Relaxed surfaces of CaSi2Co (Cmcm)

Miller indices refer to the conventional cell with roughly a = 4.0 Å, b = 16.6 Å, c = 3.9 Å. A slab's termination, or an adsorbate's site, needn't be the most stable one. Unless it was free, the lattice is the bulk crystal's, which may come from another functional.

A (010) slab (8 Ca, 8 Co and 16 Si atoms), relaxed in r2SCAN with the first 16 atoms held:
32
Lattice="3.8874 0 0 0 7.9762 0 0 0 32.0905" pbc="T T F"
Si 0.972 1.994 12.495
Si 0.972 5.982 12.495
Co 0.972 0 13.633
Co 2.916 1.994 13.609
Co 0.972 3.988 13.633
Co 2.916 5.982 13.609
Si 2.916 0 14.747
Si 2.916 3.988 14.747
Ca 0.972 1.994 16.045
Ca 0.972 5.982 16.045
Si 2.916 0 17.243
Si 2.916 3.988 17.243
Si 0.972 0 18.535
Si 0.972 3.988 18.535
Ca 2.916 1.994 19.732
Ca 2.916 5.982 19.732
Ca 0.972 0 7.88
Si 2.916 2.529 8.636
Si 2.916 5.447 8.636
Si 0.972 2.088 9.986
Si 0.972 5.888 9.986
Ca 2.916 0 11.174
Ca 2.916 3.988 11.332
Si 0.972 0 21.016
Si 0.972 3.988 21.02
Co 2.916 0 22.139
Co 0.972 1.998 22.137
Co 2.916 3.988 22.127
Co 0.972 5.978 22.137
Si 2.916 2.031 23.227
Si 2.916 5.945 23.227
Ca 0.972 0 24.336

A (010) slab (4 Ca, 4 Co and 8 Si atoms), relaxed in r2SCAN with the first 7 atoms held:
16
Lattice="3.8874 0 0 0 3.9881 0 0 0 30.7919" pbc="T T F"
Si 0.972 1.994 12.495
Co 0.972 0 13.633
Co 2.916 1.994 13.609
Si 2.916 0 14.747
Ca 0.972 1.994 16.045
Si 2.916 0 17.243
Si 0.972 0 18.535
Ca 0.972 0 7.789
Si 2.916 1.994 8.649
Si 0.972 1.994 10.004
Ca 2.916 0 11.199
Ca 2.916 1.994 19.705
Si 0.972 0 21.009
Co 2.916 0 22.1
Co 0.972 1.994 22.093
Si 2.916 1.994 23.117

A (150) slab (8 Ca, 8 Co and 16 Si atoms), relaxed in r2SCAN:
32
Lattice="3.8874 0 0 0 13.1246 0 0 0 24.0787" pbc="T T F"
Si 0.972 4.767 7.466
Ca 2.916 7.074 7.89
Co 2.916 10.345 7.893
Si 2.916 12.481 8.196
Ca 0.972 1.668 8.253
Si 0.972 9.545 8.417
Si 2.916 3.967 8.498
Co 0.972 11.815 8.977
Si 0.972 7.863 10.106
Co 2.916 0.238 10.229
Si 2.916 2.508 10.522
Ca 0.972 4.797 10.729
Ca 2.916 10.228 10.722
Si 0.972 12.666 11.083
Si 2.916 7.115 11.152
Co 0.972 1.783 11.4
Co 2.916 3.27 12.679
Si 0.972 11.062 12.926
Si 2.916 5.512 12.996
Ca 2.916 0.256 13.35
Ca 0.972 7.95 13.357
Si 0.972 2.545 13.557
Co 0.972 4.815 13.85
Si 2.916 10.315 13.972
Co 2.916 6.362 15.102
Si 0.972 1.086 15.581
Si 2.916 8.633 15.662
Ca 2.916 3.385 15.826
Si 0.972 5.697 15.883
Co 0.972 7.832 16.185
Ca 0.972 11.103 16.189
Si 2.916 0.286 16.613

A (170) slab (10 Ca, 10 Co and 20 Si atoms), relaxed in r2SCAN with the first 12 atoms held:
40
Lattice="3.8874 0 0 0 16.3611 0 0 0 25.4431" pbc="T T F"
Co 2.916 1.17 11.671
Si 2.916 3.465 11.74
Ca 0.972 5.843 11.673
Si 2.916 8.169 11.692
Si 0.972 0.589 12.621
Co 0.972 2.884 12.69
Si 0.972 12.245 12.67
Ca 2.916 14.571 12.689
Co 2.916 4.572 13.752
Si 2.916 6.867 13.821
Ca 0.972 9.246 13.753
Si 2.916 11.571 13.772
Si 2.916 12.998 7.74
Ca 0.972 15.275 7.687
Co 2.916 10.822 7.877
Si 0.972 5.275 8.404
Ca 2.916 7.613 8.451
Si 0.972 10.103 8.527
Co 0.972 12.445 8.652
Ca 0.972 2.358 9.599
Si 2.916 4.69 9.574
Si 2.916 0.066 9.663
Co 2.916 14.14 9.676
Si 0.972 8.735 10.519
Si 0.972 13.563 10.608
Co 0.972 15.838 10.644
Ca 2.916 11.113 10.661
Ca 2.916 1.702 14.608
Si 0.972 3.96 14.716
Co 0.972 6.247 14.744
Si 0.972 15.667 14.761
Co 2.916 7.97 15.767
Si 2.916 10.316 15.855
Ca 0.972 12.886 15.89
Si 2.916 15.504 16.172
Co 0.972 9.611 16.536
Si 0.972 7.423 16.64
Ca 2.916 4.947 16.894
Si 0.972 2.615 17.016
Si 2.916 1.335 17.524

A (061) slab (10 Ca, 10 Co and 20 Si atoms), relaxed in r2SCAN:
40
Lattice="3.9881 0 0 1.994 14.452 0 0 0 25.3714" pbc="T T F"
Ca 1.994 2.255 7.84
Co 3.988 6.805 7.839
Si 3.988 4.646 7.945
Si 3.988 0.029 8.001
Si 1.994 12.179 8.118
Ca 3.988 9.914 8.255
Si 1.994 7.514 8.44
Co 1.994 5.244 8.759
Co 3.988 3.608 9.884
Si 3.988 1.354 10.06
Ca 3.988 13.579 10.137
Si 1.994 11.318 10.308
Si 1.994 8.992 10.443
Ca 3.988 6.684 10.639
Si 1.994 4.288 10.776
Co 1.994 2.072 10.975
Co 3.988 0.492 12.133
Si 1.994 12.712 12.341
Ca 3.988 10.408 12.424
Si 1.994 8.123 12.629
Si 1.994 5.767 12.743
Ca 3.988 3.482 12.948
Si 1.994 1.177 13.031
Co 3.988 13.398 13.238
Co 1.994 11.817 14.396
Si 1.994 9.602 14.596
Ca 3.988 7.205 14.733
Si 1.994 4.898 14.929
Si 1.994 2.571 15.064
Ca 3.988 0.31 15.234
Si 3.988 12.535 15.312
Co 3.988 10.281 15.488
Co 1.994 8.645 16.613
Si 1.994 6.376 16.931
Ca 3.988 3.975 17.117
Si 1.994 1.711 17.253
Si 3.988 9.243 17.426
Si 3.988 13.861 17.37
Co 3.988 7.085 17.532
Ca 1.994 11.635 17.531

A (010) slab (4 Ca, 4 Co and 8 Si atoms), relaxed in RPBE with the first 9 atoms held:
16
Lattice="3.9408 0 0 0 8.1124 0 0 0 23.652" pbc="T T F"
Ca 0.985 0.003 6.602
Si 2.956 2.37 7.391
Si 2.956 5.734 7.398
Si 0.985 2.028 8.77
Si 0.985 6.084 8.77
Ca 2.956 0 9.963
Ca 2.956 4.056 9.963
Si 0.985 2.028 11.282
Si 0.985 6.084 11.282
Co 0.985 0.002 12.416
Co 2.956 2.029 12.429
Co 0.985 4.054 12.429
Co 2.956 6.085 12.421
Si 2.956 0.03 13.535
Si 2.956 4.028 13.533
Ca 0.985 6.097 14.665

A (010) slab (4 Ca, 4 Co and 8 Si atoms), relaxed in RPBE with the first 11 atoms held:
16
Lattice="3.9408 0 0 0 8.1124 0 0 0 23.652" pbc="T T F"
Ca 0.985 6.09 6.484
Si 2.956 0.032 7.61
Si 2.956 4.025 7.617
Co 0.985 0 8.712
Co 2.956 2.028 8.737
Co 0.985 4.056 8.712
Co 2.956 6.084 8.737
Si 0.985 2.028 9.87
Si 0.985 6.084 9.87
Ca 2.956 0 11.189
Ca 2.956 4.056 11.189
Si 0.985 2.08 12.377
Si 0.985 6.035 12.376
Si 2.956 2.361 13.759
Si 2.956 5.745 13.751
Ca 0.985 0.005 14.527

A (010) slab with N added as an adsorbate (8 Ca, 8 Co, 1 N and 16 Si atoms), relaxed in RPBE with the first 18 atoms held:
33
Lattice="7.8816 0 0 0 8.1124 0 0 0 23.652" pbc="T T F"
Ca 0.985 0.003 6.602
Ca 4.926 0.003 6.602
Si 2.956 2.37 7.391
Si 6.896 2.37 7.391
Si 2.956 5.734 7.398
Si 6.896 5.734 7.398
Si 0.985 2.028 8.77
Si 4.926 2.028 8.77
Si 0.985 6.084 8.77
Si 4.926 6.084 8.77
Ca 2.956 0 9.963
Ca 6.896 0 9.963
Ca 2.956 4.056 9.963
Ca 6.896 4.056 9.963
Si 0.985 2.028 11.282
Si 4.926 2.028 11.282
Si 0.985 6.084 11.282
Si 4.926 6.084 11.282
Co 1.008 0.001 12.392
Co 4.903 0.001 12.392
Co 2.956 1.975 12.429
Co 6.896 2.052 12.41
Co 0.968 4.057 12.421
Co 4.943 4.057 12.42
Co 2.956 6.066 12.387
Co 6.896 6.076 12.426
Si 6.896 0.032 13.44
Si 2.956 3.989 13.43
Si 6.896 4.044 13.531
Si 2.956 0.016 13.668
Ca 1.066 6.161 14.817
Ca 4.845 6.161 14.817
N 2.956 7.305 15.154

A (010) slab with N added as an adsorbate (8 Ca, 8 Co, 1 N and 16 Si atoms), relaxed in RPBE with the first 22 atoms held:
33
Lattice="7.8816 0 0 0 8.1124 0 0 0 23.652" pbc="T T F"
Ca 0.985 6.09 6.484
Ca 4.926 6.09 6.484
Si 2.956 0.032 7.61
Si 6.896 0.032 7.61
Si 2.956 4.025 7.617
Si 6.896 4.025 7.617
Co 0.985 0 8.712
Co 4.926 0 8.712
Co 2.956 2.028 8.737
Co 6.896 2.028 8.737
Co 0.985 4.056 8.712
Co 4.926 4.056 8.712
Co 2.956 6.084 8.737
Co 6.896 6.084 8.737
Si 0.985 2.028 9.87
Si 4.926 2.028 9.87
Si 0.985 6.084 9.87
Si 4.926 6.084 9.87
Ca 2.956 0 11.189
Ca 6.896 0 11.189
Ca 2.956 4.056 11.189
Ca 6.896 4.056 11.189
Si 0.933 2.092 12.333
Si 4.978 2.092 12.333
Si 0.997 6.045 12.429
Si 4.914 6.045 12.429
Si 2.956 2.508 13.727
Si 6.896 2.552 13.735
Si 2.956 5.473 13.786
Si 6.896 5.572 13.771
Ca 1.104 0.103 14.637
Ca 4.807 0.103 14.637
N 2.955 1.331 14.944
